Relaxed structures: P4/nmm LaSF(001) on Fd-3m Si(100)

5 cells of LaSF(001) on 5 of Si(100), with [1-20] along [01-3]; the film is strained by −4.9% and −4.9% in the plane and +5.4% along its normal. The learned potential PET-MAD placed the film on the substrate, for up to three pairs of terminations. DFT then relaxed up to 6 Å on each side of the interface, with the rest of the substrate held and the rest of the film rigid, and the same atoms of each slab alone.

The interface (30 F, 10 H, 30 La, 30 S and 85 Si atoms), relaxed in r2SCAN+rVV10:
185
Lattice="3.8403 7.6806 0 -7.6806 3.8403 0 0 0 60.48" pbc="T T F"
H -1.918 1.659 7.73
H -5.758 5.5 7.73
H -1.918 5.5 7.73
H 1.923 5.5 7.73
H -1.918 9.34 7.73
H -5.766 3.691 8.88
H -1.926 3.691 8.88
H -5.766 7.531 8.88
H -1.926 7.531 8.88
H 1.915 7.531 8.88
Si -1.92 2.223 9.104
Si -5.761 6.063 9.104
Si -1.92 6.063 9.104
Si 1.92 6.063 9.104
Si -1.92 9.904 9.104
Si -0.001 1.895 10.395
Si -3.842 5.736 10.395
Si -0.001 5.736 10.395
Si -3.842 9.576 10.395
Si -0.001 9.576 10.395
Si -3.84 3.818 11.751
Si 0 3.818 11.751
Si -3.84 7.658 11.751
Si 0 7.658 11.751
Si -3.84 11.498 11.751
Si -5.761 3.842 13.107
Si -1.921 3.842 13.107
Si 1.92 3.842 13.107
Si -1.921 7.683 13.107
Si 1.92 7.683 13.107
Si -1.92 1.92 14.462
Si -5.76 5.76 14.462
Si -1.92 5.76 14.462
Si 1.92 5.76 14.462
Si -1.92 9.601 14.462
Si -3.84 1.92 15.82
Si 0 1.92 15.82
Si -3.84 5.76 15.82
Si 0 5.76 15.82
Si -3.84 9.601 15.82
Si 0 0 17.177
Si -3.84 3.84 17.177
Si 0 3.84 17.177
Si -3.84 7.681 17.177
Si 0 7.681 17.177
Si -5.76 3.84 18.535
Si -1.92 3.84 18.535
Si 1.92 3.84 18.535
Si -1.92 7.681 18.535
Si 1.92 7.681 18.535
Si -1.92 1.92 19.893
Si -5.76 5.76 19.893
Si -1.92 5.76 19.893
Si 1.92 5.76 19.893
Si -1.92 9.601 19.893
Si -3.84 1.92 21.251
Si 0 1.92 21.251
Si -3.84 5.76 21.251
Si 0 5.76 21.251
Si -3.84 9.601 21.251
Si 0 0 22.608
Si -3.84 3.84 22.608
Si 0 3.84 22.608
Si -3.84 7.681 22.608
Si 0 7.681 22.608
Si -5.76 3.84 23.966
Si -1.92 3.84 23.966
Si 1.92 3.84 23.966
Si -1.92 7.681 23.966
Si 1.92 7.681 23.966
Si -1.92 1.92 25.324
Si -5.76 5.76 25.324
Si -1.92 5.76 25.324
Si 1.92 5.76 25.324
Si -1.92 9.601 25.324
Si -0.006 1.951 26.683
Si -3.842 5.66 26.662
Si 0.011 5.855 26.673
Si -3.844 9.574 26.676
Si 0.004 9.581 26.72
Si -3.81 7.581 27.948
Si -0.002 0 28.016
Si 0.008 3.946 27.971
Si -3.865 3.784 28.118
Si 0.031 7.708 28.166
Si -5.732 7.63 29.269
Si -1.879 3.893 29.393
Si -1.976 7.611 29.406
Si -5.83 3.801 29.453
Si 2.001 7.711 29.561
Si -0.94 2.045 30.516
Si 2.71 5.653 30.489
Si -2.58 9.5 30.646
Si -6.234 5.805 30.652
Si -1.609 5.752 30.818
S -3.269 5.846 32.485
S 2.05 5.213 32.61
S -1.116 2.742 32.697
S -0.181 8.253 32.801
S -6.462 3.644 32.99
La -0.654 5.569 33.729
La -6.005 6.279 33.718
La -2.891 8.613 33.711
La -3.753 3.213 33.827
La 2.419 7.822 33.914
F 0.524 4.003 35.312
F -4.459 7.443 35.313
F -2.169 4.364 35.357
F -4.815 4.795 35.404
F 0.897 6.649 35.439
F -1.806 7.047 35.383
F -4.12 10.087 35.443
F 0.11 1.358 35.464
F -2.558 1.72 35.453
F -1.4 9.742 35.454
La -1.018 2.854 37.132
La -6.4 3.611 37.112
La 2.054 5.127 37.118
La -3.321 5.92 37.111
La -0.259 8.212 37.129
S -3.709 3.225 38.025
S -0.637 5.529 38.025
S -6.013 6.297 38.025
S 2.435 7.833 38.025
S -2.941 8.601 38.025
S -1.022 2.84 40.136
S -6.399 3.608 40.136
S 2.05 5.144 40.136
S -3.326 5.912 40.136
S -0.254 8.217 40.136
La -3.712 3.223 41.07
La -0.64 5.527 41.07
La -6.017 6.295 41.07
La 2.432 7.831 41.07
La -2.944 8.599 41.07
F 0.129 1.302 42.734
F -2.559 1.689 42.735
F 0.514 3.993 42.735
F -2.175 4.374 42.734
F -4.863 4.761 42.735
F 0.897 6.678 42.734
F -1.791 7.065 42.735
F -4.479 7.447 42.734
F -1.407 9.751 42.734
F -4.095 10.137 42.735
La -1.022 2.84 44.4
La -6.399 3.608 44.4
La 2.05 5.144 44.4
La -3.326 5.912 44.4
La -0.254 8.216 44.4
S -3.709 3.225 45.331
S -0.637 5.529 45.331
S -6.013 6.297 45.331
S 2.435 7.833 45.331
S -2.941 8.601 45.331
S -1.022 2.84 47.442
S -6.399 3.608 47.442
S 2.05 5.144 47.442
S -3.326 5.912 47.442
S -0.254 8.217 47.442
La -3.712 3.222 48.375
La -0.64 5.526 48.375
La -6.016 6.294 48.375
La 2.433 7.83 48.375
La -2.944 8.598 48.375
F 0.133 1.301 50.05
F -2.556 1.684 50.051
F 0.516 3.989 50.051
F -2.171 4.373 50.05
F -4.86 4.757 50.051
F 0.901 6.677 50.05
F -1.788 7.061 50.051
F -4.475 7.445 50.05
F -1.403 9.749 50.05
F -4.092 10.133 50.051
La -1.021 2.836 51.735
La -6.398 3.604 51.735
La 2.051 5.14 51.735
La -3.325 5.908 51.735
La -0.253 8.212 51.735
S -3.706 3.224 52.748
S -0.634 5.528 52.748
S -6.01 6.296 52.748
S 2.438 7.833 52.748
S -2.938 8.601 52.748

The strained slab of P4/nmm LaSF(001) alone (30 F, 30 La and 30 S atoms), relaxed in r2SCAN+rVV10:
90
Lattice="3.8403 7.6806 0 -7.6806 3.8403 0 0 0 33.6" pbc="T T F"
S -1.014 2.838 6.802
S -6.391 3.606 6.802
S 2.058 5.142 6.803
S -3.319 5.91 6.802
S -0.246 8.214 6.801
La -3.702 3.222 7.819
La -0.63 5.527 7.818
La -6.007 6.294 7.819
La 2.442 7.83 7.817
La -2.934 8.598 7.818
F 0.137 1.302 9.486
F -2.551 1.684 9.486
F 0.52 3.989 9.486
F -2.168 4.374 9.486
F -4.856 4.757 9.487
F 0.905 6.678 9.486
F -1.783 7.061 9.486
F -4.471 7.446 9.486
F -1.399 9.75 9.486
F -4.087 10.133 9.487
La -1.016 2.837 11.154
La -6.393 3.605 11.155
La 2.056 5.141 11.153
La -3.321 5.909 11.155
La -0.248 8.213 11.154
S -3.705 3.221 12.094
S -0.633 5.525 12.094
S -6.009 6.293 12.094
S 2.439 7.829 12.094
S -2.937 8.597 12.094
S -1.018 2.836 14.204
S -6.395 3.604 14.204
S 2.054 5.14 14.204
S -3.323 5.908 14.204
S -0.25 8.213 14.204
La -3.709 3.219 15.139
La -0.636 5.523 15.139
La -6.013 6.291 15.139
La 2.436 7.827 15.139
La -2.941 8.595 15.139
F 0.133 1.298 16.802
F -2.555 1.685 16.804
F 0.517 3.989 16.804
F -2.171 4.37 16.802
F -4.859 4.757 16.804
F 0.901 6.675 16.802
F -1.787 7.061 16.804
F -4.475 7.443 16.802
F -1.403 9.747 16.802
F -4.091 10.133 16.804
La -1.018 2.836 18.468
La -6.395 3.604 18.468
La 2.054 5.14 18.468
La -3.323 5.908 18.468
La -0.25 8.212 18.468
S -3.705 3.221 19.4
S -0.633 5.525 19.4
S -6.009 6.293 19.4
S 2.439 7.829 19.4
S -2.937 8.597 19.4
S -1.018 2.836 21.511
S -6.395 3.604 21.511
S 2.054 5.14 21.511
S -3.323 5.908 21.511
S -0.25 8.213 21.511
La -3.708 3.218 22.443
La -0.636 5.522 22.443
La -6.012 6.29 22.443
La 2.437 7.826 22.443
La -2.94 8.594 22.443
F 0.137 1.297 24.119
F -2.552 1.68 24.119
F 0.52 3.985 24.119
F -2.167 4.369 24.119
F -4.856 4.753 24.119
F 0.905 6.673 24.119
F -1.784 7.057 24.119
F -4.471 7.441 24.119
F -1.399 9.745 24.119
F -4.088 10.129 24.119
La -1.017 2.832 25.803
La -6.394 3.6 25.803
La 2.055 5.136 25.803
La -3.322 5.904 25.803
La -0.249 8.208 25.803
S -3.702 3.22 26.816
S -0.63 5.524 26.816
S -6.006 6.292 26.816
S 2.442 7.829 26.816
S -2.934 8.597 26.816
